Relaxed structures from a DFT study of amorphous Zr41Si11N48

They can include metastable forms and reference structures, such as a clean host or a free molecule. Learned potentials proposed many of the starting structures, and made any amorphous part.

A host's cell (N54Si12Zr46), relaxed in r2SCAN with forces of up to 0.14 eV/Å left:
112
Lattice="11.4079 0.2821 0.1278 0.2827 11.3873 -0.0302 0.1296 -0.0326 11.5738" pbc="T T T"
N 1.78 10.043 0.041
N 0.785 4.571 0.299
Zr 1.611 6.6 0.284
Zr 6.141 0.265 0.396
Zr 3.763 9.618 0.38
N 10.086 3.062 0.507
Si 2.575 4.061 0.491
Zr 7.361 8.291 0.515
N 4.966 2.208 0.7
Si 7.236 5.239 0.681
Zr 4.691 6.29 0.832
Si 10.156 1.34 1.028
Zr 10.354 9.39 1.218
N 3.164 0.234 1.554
N 11.301 7.499 1.624
N 3.081 7.819 1.569
Zr 1.315 11.397 1.731
Zr 0.371 3.061 1.838
Si 5.83 3.433 1.75
N 5.51 10.049 2
N 8.576 8.882 2.076
Zr 8.669 3.64 2.186
Si 8.294 0.872 2.323
Zr 3.516 2.328 2.49
N 5.041 6.231 2.94
N 11.54 10.114 2.892
Si 4.404 11.075 2.873
Zr 1.451 7.979 3.043
Zr 10.616 6.152 3.241
Zr 4.683 8.31 3.268
N 1.041 1.48 3.429
Zr 7.15 6.17 3.356
N 10.431 3.902 3.673
N 1.25 5.862 3.687
Zr 7.731 9.974 3.687
N 4.623 1.029 3.894
Zr 6.612 2.169 3.978
Zr 3.463 5.438 4.022
N 2.858 3.452 4.12
N 7.379 4.179 4.056
N 3.448 10.192 4.063
Zr 10.277 1.639 4.157
N 8.983 6.463 4.429
Si 10.724 9.913 4.459
N 3.093 7.573 4.756
Zr 0.892 3.696 4.917
N 11.553 8.486 4.985
N 9.181 9.454 5.137
Zr 1.599 0.359 5.152
N 7.021 0.225 5.287
Si 6.389 8.269 5.316
Zr 9.015 4.45 5.381
N 11.208 11.313 5.396
Si 2.908 9.201 5.54
Zr 4.192 2.573 5.566
Zr 5.209 10.879 5.66
N 8.991 2.283 5.786
Zr 1.15 6.677 5.839
N 4.458 4.973 5.923
N 0.459 2.062 6.234
N 10.952 5.473 6.253
Si 7.569 1.512 6.356
Zr 9.299 7.298 6.355
N 3.338 0.793 6.582
N 6.169 2.499 6.557
Si 2.873 4.645 6.684
Zr 4.323 7.291 6.758
Zr 0.416 9.505 6.846
N 8.052 5.554 6.991
Zr 8.114 10.149 6.971
Zr 6.256 4.572 7.281
Zr 10.234 1.167 7.393
N 2.473 6.069 7.602
Zr 2.004 2.183 7.673
N 11.31 7.792 7.704
N 5.841 10.727 7.685
N 8.033 0.839 7.836
N 10.122 10.447 8.073
N 8.072 8.307 8.244
Zr 3.503 10.678 8.272
Zr 11.313 5.621 8.446
N 5.363 6.029 8.592
N 4.226 8.485 8.576
N 1.658 9.691 8.606
Zr 5.969 1.235 8.686
N 1.347 3.866 8.874
Zr 1.904 7.669 8.89
N 7.254 3.934 9.115
Zr 8.044 6.02 9.187
N 4.416 2.679 9.324
Zr 9.991 8.488 9.306
Zr 3.259 4.59 9.418
Zr 6.297 9.464 9.37
N 1.938 0.991 9.466
N 10.329 1.585 9.569
N 9.963 4.742 9.722
Si 4.694 7.209 9.652
Zr 8.982 11.409 9.84
N 0.366 6.761 10.096
Zr 0.751 10.83 10.101
Zr 0.459 2.704 10.32
N 4.883 11.049 10.334
Zr 8.79 3.071 10.386
N 3.245 6.629 10.361
N 7.172 1.512 10.456
Zr 5.85 3.537 10.67
N 10.405 9.979 10.778
N 8.87 7.272 10.878
Zr 3.407 1.412 10.969
N 5.521 7.96 10.972
N 7.545 10.066 10.997
Zr 10.37 5.897 11.557

A host's cell (N54Si12Zr46), relaxed in r2SCAN with forces of up to 0.16 eV/Å left:
112
Lattice="11.621 -0.1029 -0.2677 -0.1036 11.6461 -0.0037 -0.2702 -0.0045 11.9317" pbc="T T T"
N 10.89 1.538 0.174
Zr 9.416 5.37 0.204
Si 1.391 4.927 0.308
N 9.631 7.585 0.37
Zr 6.187 8.128 0.478
Si 5.641 3.234 0.563
Zr 0.165 7.588 0.764
Zr 4.228 5.628 0.909
N 5.526 10.239 0.941
Zr 3.372 9.35 1
Zr 10.293 11.103 1.252
Zr 4.54 0.661 1.443
Si 6.865 5.064 1.522
N 8.658 1.215 1.633
N 2.714 1.799 1.83
N 1.503 5.931 1.758
N 4.236 7.7 1.764
N 9.754 4.327 2.022
Zr 10.657 2.361 2.111
N 7.149 8.201 2.297
Zr 9.259 7.951 2.384
N 9.072 10.057 2.484
N 3.254 10.82 2.486
Zr 7.19 2.176 2.567
Zr 2.56 3.674 2.795
Zr 11.349 5.433 2.876
Zr 7.028 10.283 2.861
Zr 1.685 0.326 3.045
N 11.154 0.478 3.024
N 3.996 5.356 3.106
N 5.959 0.571 3.233
Si 0.419 9.044 3.151
Zr 2.534 7.023 3.406
Zr 5.708 7.028 3.364
N 0.575 3.543 3.469
Zr 8.225 4.967 3.877
N 9.735 6.432 3.948
Zr 10.088 10.666 4.347
N 8.03 2.72 4.44
Zr 4.309 11.054 4.391
N 5.821 9.246 4.488
N 8.074 10.981 4.704
N 2.504 0.396 4.876
N 3.001 3.413 4.854
N 6.448 5.683 4.889
N 1.183 6.175 4.883
N 3.95 7.223 5.024
Zr 4.355 5.046 5.249
Zr 10.999 7.629 5.187
Zr 7.095 0.881 5.526
Zr 1.08 4.035 5.503
Si 4.845 8.476 5.762
N 5.088 0.765 5.937
Si 8.922 2.964 5.853
N 10.668 3.225 5.87
N 9.651 9.063 6.069
Zr 7.583 9.414 6.09
N 3.77 9.774 6.14
Zr 3.331 1.904 6.361
Zr 1.762 10.645 6.352
N 8.621 4.541 6.581
N 11.35 11.497 6.63
N 11.141 6.11 6.81
Si 10.338 4.656 6.911
N 0.85 8.733 6.859
N 8.473 1.813 7.027
Zr 6.812 5.799 6.995
Zr 1.788 6.881 6.969
N 6.067 8.053 6.957
N 6.904 10.978 7.209
N 1.541 2.87 7.287
Zr 11.377 1.823 7.473
N 2.844 0.232 7.635
Zr 4.776 11.007 7.562
Si 4.949 3.728 7.685
Zr 10.873 9.701 7.679
Si 4.259 5.916 8.01
N 10.665 4.004 8.499
Zr 8.283 0.266 8.606
N 6.381 3.662 8.734
Zr 8.526 3.466 8.765
Zr 2.318 4.099 8.861
N 1.504 6.139 8.945
Zr 11.103 6.205 9.091
N 9.47 10.443 9.121
Zr 5.863 7.932 9.221
Si 8.235 6.449 9.329
N 9.766 1.626 9.414
N 11.042 8.192 9.598
Zr 2.564 0.377 9.651
Si 3.748 9.501 9.652
N 0.811 10.677 9.691
Zr 5.284 2.108 9.922
N 6.912 0.794 10.138
N 1.013 1.959 10.128
Zr 10.977 0.125 10.32
Zr 2.894 6.986 10.284
Zr 6.254 5.027 10.502
Zr 9.042 8.808 10.538
Zr 11.003 3.13 10.593
N 6.899 9.107 10.722
Si 0.482 9.366 10.709
N 8.726 3.634 10.887
Zr 5.579 10.81 10.89
N 4.983 6.667 11.033
N 2.545 5.032 11.193
N 11.24 5.413 11.204
N 3.919 0.852 11.293
Zr 8.357 1.66 11.526
N 1.666 8.422 11.547
N 10.97 9.947 11.618
Zr 2.59 2.751 11.715

A host's cell (N54Si12Zr46), relaxed in r2SCAN with forces of up to 0.12 eV/Å left:
112
Lattice="11.6141 -0.1849 -0.0059 -0.1854 11.9539 -0.21 -0.006 -0.2082 11.4432" pbc="T T T"
N 3.094 8.275 -0.122
N 10.767 2.709 -0.028
N 9.96 6.059 0.135
N 0.191 8.699 0.118
Zr 10.929 10.545 0.199
N 6.415 6.403 0.263
Zr 3.428 3.636 0.37
N 8.893 11.336 0.39
Zr 0.757 1.77 0.788
N 5.405 3.234 0.776
Si 2.035 11.427 0.924
Zr 8.229 6.901 1.21
Zr 9.572 3.983 1.296
N 3.931 5.442 1.336
Zr 0.096 7.067 1.443
Si 0.934 4.585 1.657
Zr 6.433 9.882 1.79
Si 3.741 0.996 1.862
Zr 6.476 1.725 1.912
N 8.593 2.024 1.985
Zr 5.997 4.903 2.002
Zr 3.083 9.214 2.031
N 8.146 5.132 2.446
N 10.605 10.426 2.434
N 1.925 7.57 2.52
Zr 9.289 0.03 2.614
N 7.74 8.456 2.637
N 6.895 11.693 2.596
N 11.523 1.372 2.905
Zr 3.065 5.91 3.121
N 4.92 9.275 3.084
N 10.776 7.298 3.218
Zr 0.671 11.573 3.418
Zr 1.719 2.899 3.532
N 6.021 3.175 3.518
N 5.284 6.155 3.56
Zr 9.471 8.944 3.749
N 2.191 10.051 3.768
Si 10.65 2.465 3.968
Zr 10.863 5.308 4.166
Zr 8.111 3.283 4.267
N 3.331 3.969 4.302
Zr 6.379 7.787 4.345
Zr 1.009 8.384 4.292
Zr 4.346 1.744 4.54
N 2.336 1.248 4.724
N 8.692 10.796 4.683
Zr 6.684 11.539 4.676
N 0.324 3.594 4.913
Zr 5.268 4.762 5.139
Zr 3.896 9.99 5.119
N 7.619 1.478 5.397
N 8.391 7.792 5.391
N 11.567 -0.256 5.506
N 9.575 4.8 5.612
N 4.868 0.031 5.655
N 6.177 9.548 5.662
Si 3.04 7.204 5.775
N 7.129 4.171 5.885
Zr 9.602 0.557 5.98
Si 11.288 10.052 6.037
Zr 2.265 4.506 6.154
Si 0.655 6.654 6.278
N 5.979 6.51 6.377
Zr 1.337 1.131 6.619
Zr 8.13 9.459 6.591
Zr 8.114 5.92 6.665
Zr 10.868 3.578 6.824
N 4.162 4.032 6.94
Zr 6.987 2.585 7.198
Zr 5.309 8.322 7.286
N 1.437 3.089 7.481
N 3.763 9.815 7.486
Zr 1.741 8.984 7.601
N 10.877 1.443 7.668
Zr 4.786 0.083 7.907
N 2.891 0.785 7.958
Zr 5.114 5.364 8.198
Si 8.012 -0.045 8.261
Si 9.271 1.929 8.431
N 7.135 8.866 8.403
N 5.423 2.003 8.538
Zr 3.331 2.859 8.605
Si 1.038 5.731 8.593
N 9.003 6.514 8.65
Zr 10.549 11.287 8.561
N 7.047 4.676 8.728
N 11.236 4.504 8.856
N 0.916 7.36 9.24
N 4.956 7.362 9.227
Zr 0.165 2.626 9.499
Zr 9.137 4.491 9.574
Zr 7.177 7.085 9.635
N 1.958 9.765 9.601
N 10.083 9.626 9.665
Zr 2.205 -0.042 9.849
N 4.194 11.572 9.799
Zr 4.137 9.391 9.899
N 4.271 4.372 9.999
Zr 10.237 7.508 10.053
Zr 8.018 10.031 10.163
Zr 6.306 3.045 10.333
N 2.103 2.239 10.44
N 0.048 0.267 10.515
Si 1.552 8.361 10.523
N 8.327 8.11 10.996
N 6.778 0.96 11.13
N 8.201 3.422 11.129
Zr 4.397 6.31 11.078
Zr 8.982 1.24 11.18
N 5.812 10.099 11.248
Si 5.508 -0.165 11.266

A host's cell (N54Si12Zr46), relaxed in r2SCAN with forces of up to 0.11 eV/Å left:
112
Lattice="11.8506 0.2072 -0.4821 0.2097 12.0789 -0.1527 -0.4848 -0.1448 11.5306" pbc="T T T"
Zr 4.601 5.172 0.399
N 3.178 6.851 0.455
N 10.613 2.75 0.632
Zr 0.363 1.111 0.737
N 2.318 9.417 0.747
Zr 7.601 6.27 0.86
Zr 0.303 9.983 0.876
N 7.41 0.605 1.008
Zr 11.044 4.755 0.97
N 10.1 9.634 1.24
Zr 5.472 1.788 1.304
N 1.447 4.312 1.325
Si 3.565 8.363 1.32
Zr 8.545 2.745 1.418
N 5.005 9.329 1.423
Zr 3.412 11.292 1.352
Zr 6.494 10.772 1.493
N 8.899 4.889 1.615
Zr 9.548 11.768 1.578
N 11.697 11.983 1.663
N 4.252 3.42 1.791
N 2.009 1.077 1.955
N 5.702 5.904 1.965
Zr 2.176 6.142 2.341
Si 11.553 6.935 2.443
N 4.973 0.091 2.474
N 7.831 7.486 2.514
N 6.743 2.96 2.568
Zr 2.459 3.031 2.746
N 3.402 7.839 3.001
Zr 9.239 8.879 2.969
N 8.063 10.66 2.956
N 9.226 1.561 3.076
Zr 5.25 4.402 3.442
N 2.884 10.982 3.352
Zr 5.678 7.626 3.467
Zr 1.072 0.12 3.674
N 3.009 4.882 3.714
Zr 9.044 5.904 3.729
N 0.679 3.026 4.205
Zr 7.321 2.091 4.395
Si 0.024 4.637 4.45
Zr 4.526 12.05 4.356
Zr 10.532 2.231 4.463
N 10.292 4.375 4.496
Zr 2.655 9.173 4.519
N 9.768 7.659 4.613
N 3.325 1.804 4.726
N 5.153 6.154 4.804
N 0.59 9.603 4.8
Zr 7.402 10.703 4.978
N 6.799 8.662 5.12
N 6.068 3.511 5.271
N 6.306 0.624 5.525
Zr 0.023 7.672 5.546
N 0.239 0.723 5.636
N 0.798 5.633 5.588
N 8.143 5.643 5.577
Zr 3.055 5.888 5.584
Si 5.179 9.531 5.697
N 8.9 2.313 5.869
Zr 1.877 2.383 5.987
N 2.303 7.742 6.061
Zr 8.462 7.822 6.331
Si 9.612 10.502 6.345
Zr 0.347 10.963 6.348
Zr 9.398 4.216 6.532
Zr 6.208 5.455 6.471
Si 3.161 11.049 6.655
Zr 5.226 2.23 6.827
N 2.643 4.222 6.914
N 11.546 3.461 6.977
Zr 8.191 0.85 7.313
Zr 0.641 5.054 7.621
Si 10.846 7.281 7.624
N 4.477 6.536 7.741
Zr 3.539 8.442 7.718
N 5.514 3.996 7.84
N 7.416 6.744 7.894
Zr 5.42 11.25 8.022
Si 8.039 10.266 8.172
Si 2.995 1.11 8.39
N 6.413 1.288 8.389
N 0.383 11.395 8.379
Zr -0.061 1.449 8.559
N 8.543 4.145 8.639
Zr 3.658 4.824 8.606
N 9.768 1.158 8.716
N 5.116 9.212 9.091
Zr 10.488 11.153 9.082
N 2.048 8.774 9.176
Zr 9.183 6.046 9.283
Zr 6.157 7.259 9.325
N 1.705 5.497 9.461
Zr 6.472 3.568 9.586
Zr 1.947 10.825 9.562
Zr 9.649 2.906 9.995
N 10.964 8.966 10.246
Si 6.263 9.908 10.203
Zr 1.083 7.523 10.301
N 0.112 2.204 10.413
Si 3.735 2.63 10.368
Zr 7.292 0.334 10.482
N 10.652 4.934 10.481
Si 3.969 0.176 10.631
N 5.674 5.421 10.564
N 8.038 7.114 10.701
N 7.734 2.427 10.807
Zr 0.928 4.03 10.799
Zr 8.955 9.066 10.83
N 9.278 11.44 10.942
N 0.427 11.326 11.032
